Relaxed structures from a DFT study of Al on Mo's site paired with one Mo vacancy in Al8Mo3 (C2/m)

They can include metastable forms and reference structures, such as a clean host or a free molecule. Learned potentials proposed many of the starting structures, and made any amorphous part.

A periodic cell (Al73Mo25), relaxed in r2SCAN:
98
Lattice="0 10.8969 0 7.2788 0 9.8477 6.4837 -5.4485 -9.8477" pbc="T T T"
Al 5.746 -3.635 -8.113
Al 5.762 -0.003 -8.112
Al 5.715 3.629 -8.128
Al 7.681 -1.872 -7.202
Al 7.683 5.498 -7.182
Al 7.657 1.818 -7.088
Mo 4.968 -1.82 -6.51
Mo 4.989 1.807 -6.455
Mo 4.976 5.448 -6.496
Al 6.857 -0.195 -5.454
Al 6.86 3.801 -5.435
Al 6.833 -3.617 -5.334
Al 4.186 -0.11 -4.568
Al 8.92 1.786 -4.556
Al 8.845 -1.849 -4.5
Al 4.199 3.725 -4.537
Al 8.852 5.507 -4.502
Al 4.239 7.276 -4.504
Al 6.056 1.774 -3.908
Mo 10.685 3.623 -3.37
Mo 10.681 -3.654 -3.331
Mo 6.099 -1.797 -3.343
Mo 10.661 0.024 -3.34
Mo 6.096 5.466 -3.347
Al 7.943 3.575 -2.835
Al 8.002 -3.637 -2.689
Al 3.425 -1.813 -2.684
Al 8.01 0.007 -2.728
Al 3.397 1.809 -2.708
Al 3.425 5.457 -2.687
Al 9.883 -1.818 -1.752
Al 5.341 0.156 -1.793
Al 5.365 3.487 -1.8
Al 9.817 1.929 -1.68
Al 9.85 5.342 -1.687
Al 5.309 7.276 -1.738
Al 11.834 -3.65 -0.895
Al 7.237 -1.794 -0.879
Al 2.7 0.003 -0.873
Al 11.827 0.018 -0.894
Al 2.699 3.624 -0.881
Al 11.869 3.624 -0.899
Al 7.213 5.418 -0.895
Al 2.675 7.268 -0.877
Al 7.262 1.866 -0.825
Mo 4.592 -1.799 0.002
Mo 0.008 -0.002 -0.001
Mo 9.174 0 0.016
Mo 4.584 5.439 -0.007
Mo 9.175 7.245 0.006
Mo 0.014 7.262 -0.004
Mo 4.56 1.817 0.087
Al 11.086 -1.816 0.874
Al 6.506 0.023 0.903
Al 1.929 1.812 0.858
Al 11.101 1.83 0.889
Al 6.455 3.627 0.918
Al 11.097 5.43 0.88
Al 1.918 5.457 0.884
Al 6.511 7.252 0.887
Al 1.917 9.075 0.896
Al 8.465 1.93 1.68
Al 8.468 5.327 1.665
Al 8.455 -1.816 1.764
Al 3.896 -0.003 1.789
Al 3.888 3.642 1.788
Al 3.893 7.263 1.763
Al 10.327 0 2.692
Al 5.776 1.822 2.749
Al 5.775 5.442 2.75
Al 10.342 7.248 2.695
Al 5.783 9.086 2.733
Al 10.357 3.639 2.793
Mo 7.671 7.239 3.344
Mo 7.678 0.022 3.358
Mo 3.075 1.819 3.363
Mo 7.655 3.637 3.392
Mo 3.054 5.443 3.362
Mo 3.061 9.086 3.362
Al 9.5 -1.845 4.499
Al 4.936 0 4.52
Al 9.522 1.785 4.513
Al 4.928 3.63 4.533
Al 9.489 5.497 4.516
Al 4.96 7.266 4.509
Al 6.94 1.816 5.337
Al 6.937 5.438 5.346
Al 6.947 9.084 5.333
Mo 8.82 0.001 6.494
Mo 8.824 3.623 6.496
Mo 8.799 7.266 6.5
Al 6.093 -0.006 7.108
Al 6.089 3.63 7.126
Al 6.093 7.266 7.11
Al 7.984 1.81 8.083
Al 7.985 5.442 8.076
Al 7.992 9.086 8.078
Mo 7.28 3.629 9.842

A periodic cell (Al73Mo25), relaxed in r2SCAN:
98
Lattice="0 10.8969 0 7.2788 0 9.8477 6.4837 -5.4485 -9.8477" pbc="T T T"
Mo 6.473 -1.847 -9.83
Mo 6.477 1.841 -9.832
Al 5.767 -0.008 -8.107
Al 5.718 -3.817 -7.976
Al 5.738 3.828 -7.954
Al 7.656 -1.895 -7.206
Al 7.767 5.473 -7.219
Al 7.628 1.844 -7.091
Mo 4.965 -1.844 -6.518
Mo 4.966 1.806 -6.487
Al 6.862 -0.183 -5.457
Al 6.823 3.882 -5.439
Al 6.846 -3.647 -5.313
Al 4.194 -0.102 -4.578
Al 8.885 1.835 -4.57
Al 4.224 3.766 -4.587
Al 8.846 -1.857 -4.512
Al 8.846 5.485 -4.498
Al 4.268 7.277 -4.493
Al 6.059 1.833 -3.953
Mo 10.694 -3.636 -3.352
Mo 6.106 -1.823 -3.352
Mo 10.666 0.004 -3.356
Mo 10.668 3.626 -3.366
Mo 6.121 5.47 -3.315
Al 7.984 0.01 -2.765
Al 7.983 3.619 -2.758
Al 8.008 -3.625 -2.677
Al 3.423 -1.818 -2.688
Al 3.397 1.832 -2.741
Al 3.431 5.452 -2.716
Al 9.884 -1.817 -1.75
Al 5.328 0.158 -1.833
Al 9.85 1.82 -1.765
Al 5.327 3.469 -1.832
Al 9.889 5.441 -1.763
Al 5.311 7.273 -1.725
Al 11.863 -3.634 -0.897
Al 7.247 -1.785 -0.88
Al 2.709 0.011 -0.887
Al 11.834 0.005 -0.874
Al 2.699 3.63 -0.879
Al 11.858 3.625 -0.896
Al 7.232 5.419 -0.883
Al 2.675 7.255 -0.883
Al 7.259 1.817 -0.815
Mo 4.598 -1.802 -0.01
Mo 9.171 0 0.018
Mo 9.173 3.634 0.012
Mo 4.585 5.435 0.002
Mo 9.176 7.258 0.002
Mo 4.579 1.817 0.083
Al 1.916 1.812 0.844
Al 11.063 5.442 0.806
Al 11.099 -1.849 0.884
Al 6.494 -0.001 0.909
Al 11.117 1.848 0.904
Al 6.486 3.633 0.909
Al 1.905 5.457 0.899
Al 6.504 7.26 0.884
Al 1.907 9.068 0.867
Al 8.466 -1.824 1.768
Al 3.894 -0.01 1.766
Al 8.454 1.823 1.78
Al 3.875 3.635 1.781
Al 8.479 5.442 1.781
Al 3.877 7.265 1.755
Al 10.337 -0.015 2.688
Al 5.769 1.814 2.733
Al 10.352 3.682 2.739
Al 5.756 5.446 2.734
Al 10.361 7.218 2.735
Al 5.77 9.079 2.735
Mo 7.664 -0.005 3.372
Mo 3.079 1.807 3.357
Mo 7.652 3.634 3.385
Mo 3.051 5.442 3.358
Mo 7.657 7.256 3.371
Mo 3.078 9.086 3.35
Al 9.504 -1.842 4.503
Al 4.94 -0.002 4.52
Al 9.539 1.81 4.5
Al 4.925 3.623 4.515
Al 4.94 7.268 4.503
Al 9.39 5.449 4.551
Al 6.943 1.814 5.337
Al 6.941 9.08 5.347
Al 6.892 5.443 5.36
Mo 8.822 0.002 6.487
Mo 8.801 3.632 6.501
Mo 8.788 7.255 6.501
Al 6.1 -0.004 7.12
Al 6.094 3.628 7.126
Al 6.09 7.266 7.128
Al 7.998 1.816 8.081
Al 7.98 5.442 8.111
Al 7.998 9.083 8.078
Mo 7.287 0.003 9.808

A periodic cell (Al73Mo25), relaxed in r2SCAN:
98
Lattice="0 10.8969 0 7.2788 0 9.8477 6.4837 -5.4485 -9.8477" pbc="T T T"
Al 5.755 -3.631 -8.109
Al 5.764 -0.003 -8.093
Al 5.773 3.623 -8.098
Al 7.668 -1.869 -7.196
Al 7.685 5.493 -7.18
Al 7.648 1.813 -7.096
Mo 4.964 -1.819 -6.502
Mo 4.973 5.449 -6.503
Mo 4.988 1.805 -6.445
Al 6.863 -0.173 -5.434
Al 6.871 3.798 -5.419
Al 6.824 -3.639 -5.331
Al 4.194 -0.103 -4.551
Al 4.197 3.728 -4.553
Al 8.81 -1.876 -4.539
Al 8.905 1.788 -4.543
Al 8.848 5.491 -4.489
Al 4.243 7.271 -4.495
Al 6.034 1.833 -3.872
Mo 10.683 3.63 -3.351
Mo 10.695 -3.617 -3.336
Mo 6.1 -1.819 -3.343
Mo 6.106 5.445 -3.339
Al 8.011 -3.618 -2.677
Al 3.426 -1.815 -2.68
Al 7.857 0.062 -2.74
Al 3.393 1.814 -2.706
Al 8.012 3.62 -2.735
Al 3.436 5.449 -2.682
Al 9.917 -1.659 -1.885
Al 9.9 1.653 -1.916
Al 5.312 0.16 -1.798
Al 5.321 3.477 -1.809
Al 9.888 5.448 -1.753
Al 5.308 7.268 -1.742
Al 11.835 -3.605 -0.899
Al 7.254 -1.789 -0.884
Al 2.693 0.005 -0.868
Al 2.696 3.628 -0.873
Al 11.828 3.599 -0.903
Al 7.25 5.422 -0.888
Al 2.675 7.259 -0.88
Al 11.867 0.009 -0.836
Al 7.247 1.821 -0.817
Mo 9.184 -3.602 -0.019
Mo 4.587 -1.805 0.007
Mo 13.759 -1.811 0.003
Mo 9.16 0.008 0
Mo 9.18 3.604 -0.014
Mo 4.598 5.436 -0.006
Mo 0.004 7.257 -0.001
Mo 0.002 10.895 0
Mo 4.557 1.818 0.113
Al 11.069 -1.811 0.872
Al 6.476 0.003 0.908
Al 1.924 1.814 0.863
Al 11.082 1.815 0.887
Al 6.485 3.639 0.914
Al 11.09 5.442 0.859
Al 1.925 5.454 0.889
Al 6.502 7.259 0.884
Al 1.915 9.069 0.888
Al 8.466 5.446 1.734
Al 8.451 -1.81 1.755
Al 3.881 -0.014 1.804
Al 8.446 1.815 1.77
Al 3.878 3.646 1.776
Al 3.884 7.26 1.752
Al 10.343 -0.01 2.716
Al 5.772 1.821 2.736
Al 10.346 3.637 2.705
Al 10.358 7.27 2.7
Al 5.775 9.079 2.733
Al 5.767 5.446 2.783
Mo 7.666 -0.002 3.376
Mo 3.079 1.829 3.371
Mo 7.677 3.639 3.372
Mo 3.05 5.438 3.365
Mo 7.671 7.261 3.359
Mo 3.056 9.061 3.379
Al 9.503 -1.844 4.51
Al 4.943 0.003 4.53
Al 9.54 1.816 4.507
Al 4.908 3.619 4.527
Al 9.551 5.477 4.493
Al 4.937 7.287 4.507
Al 6.949 1.809 5.341
Al 7.067 5.441 5.318
Al 6.942 9.097 5.351
Mo 8.822 0.003 6.499
Mo 8.835 3.627 6.485
Mo 8.808 7.262 6.492
Al 6.107 0.002 7.138
Al 6.1 3.663 7.095
Al 6.093 7.232 7.094
Al 7.986 1.823 8.084
Al 7.963 5.439 8.058
Al 7.986 9.08 8.079

A periodic cell (Al73Mo25), relaxed in r2SCAN:
98
Lattice="0 10.8969 0 7.2788 0 9.8477 6.4837 -5.4485 -9.8477" pbc="T T T"
Al 5.76 -3.637 -8.104
Al 5.78 0.006 -8.095
Al 5.803 3.628 -8.074
Al 7.673 -1.866 -7.206
Al 7.667 5.477 -7.165
Al 7.654 1.846 -7.04
Mo 4.959 -1.822 -6.507
Mo 4.962 1.808 -6.45
Mo 4.954 5.454 -6.495
Al 6.849 -0.196 -5.441
Al 6.739 3.791 -5.397
Al 6.826 -3.616 -5.336
Al 4.184 -0.101 -4.557
Al 8.926 1.861 -4.606
Al 8.845 -1.856 -4.517
Al 4.167 3.719 -4.543
Al 8.868 5.521 -4.507
Al 4.231 7.266 -4.501
Al 6.06 1.78 -3.894
Mo 10.698 -3.644 -3.358
Mo 10.673 0.022 -3.375
Mo 10.696 3.639 -3.376
Mo 6.098 -1.816 -3.342
Mo 6.091 5.461 -3.342
Al 7.986 0.023 -2.779
Al 7.982 3.625 -2.837
Al 7.988 -3.63 -2.69
Al 3.42 -1.818 -2.685
Al 3.395 1.807 -2.71
Al 3.424 5.454 -2.683
Al 9.879 -1.809 -1.773
Al 5.318 0.15 -1.808
Al 9.851 1.828 -1.774
Al 5.312 3.479 -1.812
Al 9.875 5.442 -1.756
Al 5.304 7.27 -1.732
Al 11.847 -3.632 -0.89
Al 7.25 -1.78 -0.885
Al 2.713 0.006 -0.868
Al 11.841 0.009 -0.893
Al 2.697 3.624 -0.858
Al 11.831 3.629 -0.896
Al 7.239 5.41 -0.894
Al 2.688 7.265 -0.874
Al 7.25 1.82 -0.84
Mo 9.178 -3.632 -0.005
Mo 4.598 -1.804 0.019
Mo 13.757 -1.815 -0.004
Mo 9.173 0.006 0
Mo 9.164 3.633 0.014
Mo 4.581 5.461 0.022
Mo 4.561 1.786 0.12
Al 1.886 9.074 0.841
Al 11.085 -1.811 0.869
Al 6.472 0.01 0.902
Al 1.935 1.791 0.871
Al 11.095 1.822 0.888
Al 6.479 3.626 0.905
Al 11.081 5.44 0.875
Al 1.926 5.483 0.899
Al 6.488 7.26 0.871
Al 8.465 -1.812 1.747
Al 8.446 1.813 1.773
Al 3.878 3.64 1.779
Al 8.446 5.451 1.758
Al 3.829 -0.161 1.916
Al 3.833 7.401 1.888
Al 10.338 -0.012 2.704
Al 5.753 1.807 2.714
Al 10.33 3.643 2.707
Al 5.751 5.455 2.708
Al 10.351 7.267 2.705
Al 5.861 9.08 2.721
Mo 7.665 -0.007 3.371
Mo 3.073 1.812 3.351
Mo 7.662 3.635 3.368
Mo 3.053 5.446 3.354
Mo 7.658 7.268 3.358
Al 9.501 -1.843 4.513
Al 4.961 0.031 4.544
Al 9.534 1.81 4.502
Al 4.942 3.633 4.502
Al 9.499 5.476 4.505
Al 4.995 7.229 4.539
Al 6.953 1.822 5.332
Al 6.95 5.436 5.343
Al 6.934 9.089 5.355
Mo 8.82 0.001 6.494
Mo 8.817 3.626 6.498
Mo 8.798 7.267 6.5
Al 6.119 0.009 7.139
Al 6.097 3.634 7.121
Al 6.114 7.26 7.139
Al 8 1.814 8.095
Al 8.001 5.442 8.088
Al 8.004 9.088 8.081
Mo 7.279 7.268 9.831
Mo 7.273 10.894 9.837

A periodic cell (Al73Mo25), relaxed in r2SCAN:
98
Lattice="0 10.8969 0 7.2788 0 9.8477 6.4837 -5.4485 -9.8477" pbc="T T T"
Al 5.742 -3.632 -8.135
Al 5.732 -0.001 -8.111
Al 5.742 3.63 -8.135
Al 7.648 -1.874 -7.156
Al 7.648 1.872 -7.156
Al 7.694 5.447 -7.245
Mo 4.967 -1.83 -6.474
Mo 4.967 1.828 -6.474
Mo 4.965 5.447 -6.516
Al 6.857 -0.001 -5.548
Al 6.849 -3.806 -5.423
Al 6.849 3.804 -5.423
Al 4.052 -0.001 -4.644
Al 8.915 -1.88 -4.54
Al 8.915 1.878 -4.54
Al 4.19 3.711 -4.542
Al 8.859 5.447 -4.463
Al 4.19 7.184 -4.542
Al 5.997 -1.802 -3.847
Al 5.997 1.8 -3.847
Mo 10.707 -3.634 -3.335
Mo 10.707 3.632 -3.335
Mo 6.128 5.448 -3.324
Mo 7.759 -0.002 -3.047
Al 8.038 -3.611 -2.666
Al 3.429 -1.806 -2.659
Al 3.429 1.804 -2.659
Al 8.038 3.609 -2.666
Al 3.465 5.447 -2.649
Al 9.801 -1.506 -2.043
Al 9.8 1.503 -2.043
Al 5.376 -0.001 -1.793
Al 5.338 3.499 -1.772
Al 5.338 7.396 -1.771
Al 9.91 5.447 -1.734
Al 11.82 -3.575 -0.914
Al 7.273 -1.667 -0.918
Al 7.273 1.664 -0.918
Al 2.701 3.635 -0.864
Al 11.82 3.573 -0.914
Al 7.244 5.447 -0.881
Al 2.701 7.26 -0.864
Al 2.72 -0.001 -0.848
Al 11.848 -0.001 -0.848
Mo 9.176 -3.592 -0.034
Mo 0.006 -0.001 -0.002
Mo 0.004 3.643 0.001
Mo 9.176 3.59 -0.034
Mo 4.608 5.447 0.002
Mo 0.004 7.252 0.002
Mo 9.181 -0.001 0.072
Mo 4.561 1.81 0.107
Mo 4.561 9.085 0.107
Al 11.078 5.447 0.828
Al 11.06 -1.809 0.866
Al 6.466 -0.001 0.94
Al 1.924 1.828 0.867
Al 11.06 1.807 0.866
Al 6.494 3.594 0.861
Al 1.917 5.447 0.903
Al 6.494 7.301 0.861
Al 1.924 9.066 0.867
Al 8.424 -1.813 1.744
Al 8.424 1.812 1.744
Al 8.439 5.447 1.699
Al 3.887 -0.001 1.827
Al 3.884 3.646 1.788
Al 3.884 7.249 1.788
Al 10.326 -0.001 2.678
Al 5.773 1.816 2.738
Al 10.335 3.638 2.668
Al 10.335 7.257 2.667
Al 5.773 9.079 2.738
Al 5.773 5.447 2.759
Mo 7.675 -0.001 3.387
Mo 3.059 1.827 3.381
Mo 7.671 3.639 3.365
Mo 3.027 5.447 3.417
Mo 7.671 7.256 3.365
Mo 3.059 9.068 3.381
Al 9.504 -1.864 4.488
Al 4.95 -0.001 4.542
Al 9.504 1.862 4.488
Al 4.957 3.607 4.522
Al 9.531 5.447 4.475
Al 4.957 7.288 4.522
Al 7.074 5.447 5.328
Al 6.948 1.798 5.354
Al 6.948 9.097 5.354
Mo 8.837 -0.001 6.503
Mo 8.846 3.628 6.494
Mo 8.846 7.266 6.494
Al 6.086 3.668 7.098
Al 6.086 7.227 7.098
Al 6.109 -0.001 7.153
Al 7.992 1.82 8.084
Al 7.957 5.447 8.051
Al 7.991 9.074 8.084

A periodic cell (Al73Mo25), relaxed in r2SCAN:
98
Lattice="0 10.8969 0 7.2788 0 9.8477 6.4837 -5.4485 -9.8477" pbc="T T T"
Mo 6.485 1.813 -9.839
Mo 6.473 5.448 -9.833
Al 5.753 -3.629 -8.101
Al 5.767 -0.009 -8.096
Al 5.767 3.624 -8.074
Al 7.687 -1.868 -7.155
Al 7.687 5.49 -7.174
Al 7.666 1.811 -7.09
Mo 4.957 -1.82 -6.47
Mo 4.971 5.463 -6.476
Mo 4.983 1.786 -6.43
Al 6.876 -0.162 -5.434
Al 6.866 3.781 -5.4
Al 6.816 -3.648 -5.333
Al 8.985 -1.836 -4.554
Al 4.154 -0.058 -4.569
Al 8.907 1.813 -4.547
Al 4.219 3.713 -4.512
Al 8.845 5.482 -4.501
Al 4.218 7.23 -4.521
Al 6.127 1.76 -3.836
Mo 10.701 -3.625 -3.351
Mo 10.687 -0.002 -3.376
Mo 10.68 3.627 -3.355
Mo 6.101 5.489 -3.34
Al 7.938 -0.071 -2.825
Al 7.975 3.62 -2.763
Al 7.99 -3.593 -2.723
Al 3.337 -1.798 -2.666
Al 3.415 1.789 -2.674
Al 3.445 5.465 -2.666
Al 5.345 -0.011 -1.874
Al 5.357 7.415 -1.862
Al 9.844 -1.804 -1.774
Al 9.822 1.795 -1.784
Al 5.335 3.513 -1.833
Al 9.86 5.451 -1.764
Al 11.842 -3.627 -0.885
Al 2.689 0.006 -0.857
Al 11.836 0.002 -0.888
Al 7.22 1.76 -0.886
Al 2.704 3.632 -0.88
Al 11.829 3.62 -0.884
Al 7.235 5.449 -0.903
Al 2.688 7.261 -0.874
Al 7.258 -1.769 -0.845
Mo 9.18 -3.624 0.017
Mo 4.576 -1.809 -0.004
Mo 9.181 -0.006 0.047
Mo 0.008 3.631 0.002
Mo 9.175 3.622 0.011
Mo 4.605 5.462 -0.033
Mo 4.571 1.792 0.056
Al 11.092 -1.812 0.887
Al 6.479 0.004 0.912
Al 1.925 1.822 0.869
Al 11.095 1.809 0.896
Al 6.499 3.619 0.87
Al 11.079 5.442 0.879
Al 1.919 5.451 0.89
Al 6.492 7.268 0.871
Al 1.905 9.068 0.893
Al 8.44 -1.815 1.77
Al 3.884 -0.01 1.784
Al 8.442 1.813 1.768
Al 3.903 3.641 1.752
Al 8.452 5.446 1.751
Al 3.888 7.264 1.754
Al 10.328 -0.007 2.704
Al 5.775 1.815 2.728
Al 10.351 3.635 2.719
Al 5.781 5.451 2.719
Al 10.342 7.259 2.704
Al 5.771 9.08 2.739
Mo 3.085 5.44 3.348
Mo 7.659 -0.003 3.378
Mo 3.092 1.824 3.357
Mo 7.673 3.633 3.371
Mo 7.663 7.264 3.366
Mo 3.07 9.085 3.36
Al 9.502 -1.842 4.51
Al 4.939 0.004 4.521
Al 9.527 1.819 4.518
Al 4.997 3.634 4.505
Al 9.501 5.458 4.521
Al 4.961 7.259 4.507
Al 6.949 1.812 5.347
Al 6.931 9.084 5.347
Al 6.95 5.449 5.354
Mo 8.8 0.001 6.503
Mo 8.821 3.625 6.506
Mo 8.8 7.275 6.509
Al 6.091 -0.002 7.129
Al 6.11 3.635 7.127
Al 6.091 7.262 7.127
Al 7.988 1.813 8.093
Al 7.991 5.447 8.082
Al 7.967 9.086 8.098

A periodic cell (Al73Mo25), relaxed in r2SCAN:
98
Lattice="0 10.8969 0 7.2788 0 9.8477 6.4837 -5.4485 -9.8477" pbc="T T T"
Mo 6.493 -1.815 -9.818
Mo 6.486 1.807 -9.81
Mo 6.483 5.445 -9.818
Al 5.731 -3.637 -8.111
Al 5.742 -0.009 -8.072
Al 5.752 3.624 -8.082
Al 7.654 -1.886 -7.152
Al 7.683 5.489 -7.198
Al 7.632 1.812 -7.064
Mo 4.936 -1.844 -6.47
Mo 4.959 5.455 -6.475
Mo 4.97 1.805 -6.421
Al 6.802 -0.231 -5.377
Al 6.847 3.812 -5.407
Al 6.786 -3.687 -5.332
Al 4.116 -0.068 -4.576
Al 8.932 -1.968 -4.526
Al 8.941 2.009 -4.546
Al 4.2 3.699 -4.513
Al 8.858 5.472 -4.479
Al 4.215 7.24 -4.51
Al 6.094 1.756 -3.859
Al 10.709 0.016 -3.847
Mo 10.737 -3.663 -3.33
Mo 10.735 3.677 -3.337
Mo 6.118 5.453 -3.324
Mo 8.036 0.06 -3.068
Al 8.031 -3.627 -2.661
Al 3.352 -1.804 -2.665
Al 3.426 1.772 -2.67
Al 8.036 3.638 -2.661
Al 3.446 5.458 -2.663
Al 5.434 -0.048 -1.956
Al 9.81 -1.626 -1.908
Al 9.812 1.636 -1.901
Al 5.373 7.425 -1.87
Al 5.341 3.501 -1.802
Al 9.908 5.454 -1.718
Al 7.319 -1.649 -0.964
Al 11.832 -3.593 -0.88
Al 2.708 -0.002 -0.857
Al 7.278 1.664 -0.948
Al 2.703 3.639 -0.876
Al 11.828 3.591 -0.876
Al 7.24 5.451 -0.88
Al 2.692 7.248 -0.869
Al 11.831 0.002 -0.845
Mo 9.177 -3.602 -0.018
Mo 4.575 -1.809 -0.006
Mo 9.176 3.608 -0.012
Mo 4.613 5.459 -0.039
Mo 9.181 0.003 0.11
Mo 4.568 1.793 0.053
Al 6.496 3.596 0.84
Al 6.493 7.306 0.825
Al 11.068 -1.807 0.888
Al 6.485 0.001 0.873
Al 1.923 1.826 0.864
Al 11.073 1.805 0.896
Al 11.077 5.44 0.867
Al 1.921 5.452 0.918
Al 1.903 9.054 0.894
Al 8.433 5.45 1.721
Al 8.436 -1.817 1.751
Al 3.87 -0.005 1.755
Al 8.44 1.818 1.758
Al 3.893 3.655 1.77
Al 3.885 7.251 1.767
Al 10.327 -0.007 2.707
Al 5.786 1.769 2.659
Al 10.334 3.634 2.712
Al 5.764 5.452 2.737
Al 10.325 7.256 2.693
Al 5.783 9.132 2.658
Mo 7.669 -0.002 3.365
Mo 3.083 1.821 3.36
Mo 7.651 3.63 3.362
Mo 7.641 7.269 3.357
Mo 3.073 9.098 3.352
Mo 3.053 5.444 3.485
Al 5.015 3.458 4.436
Al 5.011 7.448 4.427
Al 9.495 -1.854 4.502
Al 4.963 0.006 4.517
Al 9.518 1.822 4.515
Al 9.518 5.46 4.506
Al 7.012 5.447 5.316
Al 6.965 1.769 5.352
Al 6.952 9.134 5.353
Mo 8.801 -0.003 6.509
Mo 8.807 3.626 6.502
Mo 8.785 7.262 6.505
Al 6.1 3.625 7.104
Al 6.094 7.273 7.109
Al 6.116 0.001 7.175
Al 7.999 1.813 8.112
Al 7.955 5.444 8.083
Al 7.987 9.079 8.119

A periodic cell (Al73Mo25), relaxed in r2SCAN:
98
Lattice="0 10.8969 0 7.2788 0 9.8477 6.4837 -5.4485 -9.8477" pbc="T T T"
Mo 6.481 -1.809 -9.834
Mo 6.478 5.442 -9.838
Al 5.735 -3.634 -8.108
Al 5.76 0 -8.082
Al 5.756 3.619 -8.093
Al 7.66 -1.876 -7.186
Al 7.672 5.488 -7.181
Al 7.642 1.816 -7.087
Mo 4.963 -1.819 -6.501
Mo 4.967 5.443 -6.496
Mo 4.989 1.804 -6.429
Al 6.848 -0.189 -5.407
Al 6.855 3.792 -5.401
Al 6.81 -3.654 -5.327
Al 8.855 1.884 -4.574
Al 8.749 -1.89 -4.511
Al 4.206 -0.102 -4.541
Al 4.225 3.695 -4.524
Al 8.829 5.491 -4.477
Al 4.248 7.281 -4.479
Al 10.803 -0.018 -3.867
Al 6.128 1.764 -3.816
Mo 6.055 -1.846 -3.368
Mo 10.685 -3.598 -3.333
Mo 10.67 3.612 -3.345
Mo 6.1 5.453 -3.331
Al 7.985 -3.594 -2.653
Al 3.422 -1.824 -2.686
Al 3.387 1.814 -2.7
Al 7.979 3.587 -2.728
Al 3.434 5.443 -2.689
Al 9.828 1.589 -1.861
Al 9.832 -1.58 -1.848
Al 5.312 0.122 -1.834
Al 5.355 3.45 -1.822
Al 9.865 5.451 -1.756
Al 5.313 7.276 -1.739
Al 7.284 -1.638 -1.001
Al 11.814 -3.595 -0.89
Al 2.694 -0.001 -0.869
Al 7.3 1.738 -0.886
Al 2.702 3.632 -0.871
Al 11.813 3.589 -0.893
Al 7.248 5.421 -0.89
Al 2.677 7.254 -0.879
Al 11.847 0.01 -0.84
Mo 9.182 -3.6 -0.017
Mo 4.575 -1.801 0.004
Mo 9.177 3.606 -0.003
Mo 4.597 5.432 -0.005
Mo 0.005 7.256 0.009
Mo 9.178 0.026 0.121
Mo 4.558 1.807 0.095
Al 6.519 7.305 0.833
Al 11.064 -1.804 0.886
Al 6.498 0.004 0.87
Al 1.919 1.817 0.864
Al 11.079 1.812 0.905
Al 6.496 3.607 0.876
Al 11.074 5.44 0.862
Al 1.927 5.453 0.897
Al 1.91 9.064 0.888
Al 8.449 5.449 1.726
Al 8.452 -1.817 1.761
Al 3.863 -0.008 1.775
Al 8.459 1.83 1.793
Al 3.888 3.648 1.783
Al 3.896 7.257 1.753
Al 10.346 -0.009 2.72
Al 5.793 1.765 2.666
Al 10.345 3.643 2.72
Al 5.779 5.452 2.746
Al 10.353 7.263 2.706
Al 5.789 9.132 2.661
Mo 7.672 -0.003 3.376
Mo 3.08 1.826 3.372
Mo 7.66 3.632 3.369
Mo 7.652 7.27 3.354
Mo 3.07 9.08 3.364
Mo 3.074 5.453 3.457
Al 4.991 3.451 4.417
Al 4.995 7.442 4.41
Al 9.508 -1.846 4.509
Al 4.939 0.003 4.527
Al 9.554 1.814 4.517
Al 9.543 5.473 4.504
Al 6.975 1.774 5.34
Al 7.029 5.44 5.303
Al 6.964 9.129 5.351
Mo 8.814 0.005 6.506
Mo 8.805 3.625 6.496
Mo 8.778 7.26 6.499
Al 6.125 3.616 7.098
Al 6.113 7.274 7.091
Al 6.093 0.003 7.157
Al 7.998 1.814 8.11
Al 7.97 5.439 8.077
Al 7.997 9.086 8.097
